Relaxed crystal structures

BaRuAsF (P4/nmm), relaxed in r2SCAN:
{"group": "P4/nmm", "origin": 2, "cell": {"a": 4.196, "c": 9.341}, "sites": [["Ba", "2c", 0.25, 0.25, 0.3313], ["Ru", "2a", 0.75, 0.25, 0], ["As", "2c", 0.25, 0.25, 0.8675], ["F", "2b", 0.75, 0.25, 0.5]]}

BaRhAsF (P4/nmm), relaxed in r2SCAN:
{"group": "P4/nmm", "origin": 2, "cell": {"a": 4.215, "c": 9.302}, "sites": [["Ba", "2c", 0.25, 0.25, 0.3313], ["Rh", "2a", 0.75, 0.25, 0], ["As", "2c", 0.25, 0.25, 0.8644], ["F", "2b", 0.75, 0.25, 0.5]]}

BaPdSbF (P4/nmm), relaxed in r2SCAN:
{"group": "P4/nmm", "origin": 2, "cell": {"a": 4.636, "c": 8.778}, "sites": [["Ba", "2c", 0.25, 0.25, 0.3458], ["Pd", "2a", 0.75, 0.25, 0], ["Sb", "2c", 0.25, 0.25, 0.8552], ["F", "2b", 0.75, 0.25, 0.5]]}

BaRhTeF (P4/nmm), relaxed in r2SCAN:
{"group": "P4/nmm", "origin": 2, "cell": {"a": 4.565, "c": 8.811}, "sites": [["Ba", "2c", 0.25, 0.25, 0.3412], ["Rh", "2a", 0.75, 0.25, 0], ["Te", "2c", 0.25, 0.25, 0.8544], ["F", "2b", 0.75, 0.25, 0.5]]}

BaPdSi2 (P4/nmm), relaxed in r2SCAN:
{"group": "P4/nmm", "origin": 2, "cell": {"a": 3.96, "c": 12.324}, "sites": [["Ba", "2c", 0.25, 0.25, 0.2673], ["Pd", "2a", 0.75, 0.25, 0], ["Si", "2c", 0.25, 0.25, 0.8893], ["Si", "2b", 0.75, 0.25, 0.5]]}

LiBaPdSi (P4/nmm), relaxed in r2SCAN:
{"group": "P4/nmm", "origin": 2, "cell": {"a": 4.216, "c": 12.8}, "sites": [["Ba", "2c", 0.25, 0.25, 0.2266], ["Pd", "2a", 0.75, 0.25, 0], ["Si", "2c", 0.25, 0.25, 0.9061], ["Li", "2b", 0.75, 0.25, 0.5]]}

BaRhSnF (P4/nmm), relaxed in r2SCAN:
{"group": "P4/nmm", "origin": 2, "cell": {"a": 4.398, "c": 9.633}, "sites": [["Ba", "2c", 0.25, 0.25, 0.3467], ["Rh", "2a", 0.75, 0.25, 0], ["Sn", "2c", 0.25, 0.25, 0.8557], ["F", "2b", 0.75, 0.25, 0.5]]}

BaRhSbF (P4/nmm), no spin, relaxed in r2SCAN:
{"group": "P4/nmm", "origin": 2, "cell": {"a": 4.444, "c": 9.313}, "sites": [["Ba", "2c", 0.25, 0.25, 0.3435], ["Rh", "2a", 0.75, 0.25, 0], ["Sb", "2c", 0.25, 0.25, 0.8553], ["F", "2b", 0.75, 0.25, 0.5]]}

BaRuSbF (P4/nmm), no spin, relaxed in r2SCAN:
{"group": "P4/nmm", "origin": 2, "cell": {"a": 4.408, "c": 9.418}, "sites": [["Ba", "2c", 0.25, 0.25, 0.3436], ["Ru", "2a", 0.75, 0.25, 0], ["Sb", "2c", 0.25, 0.25, 0.8552], ["F", "2b", 0.75, 0.25, 0.5]]}
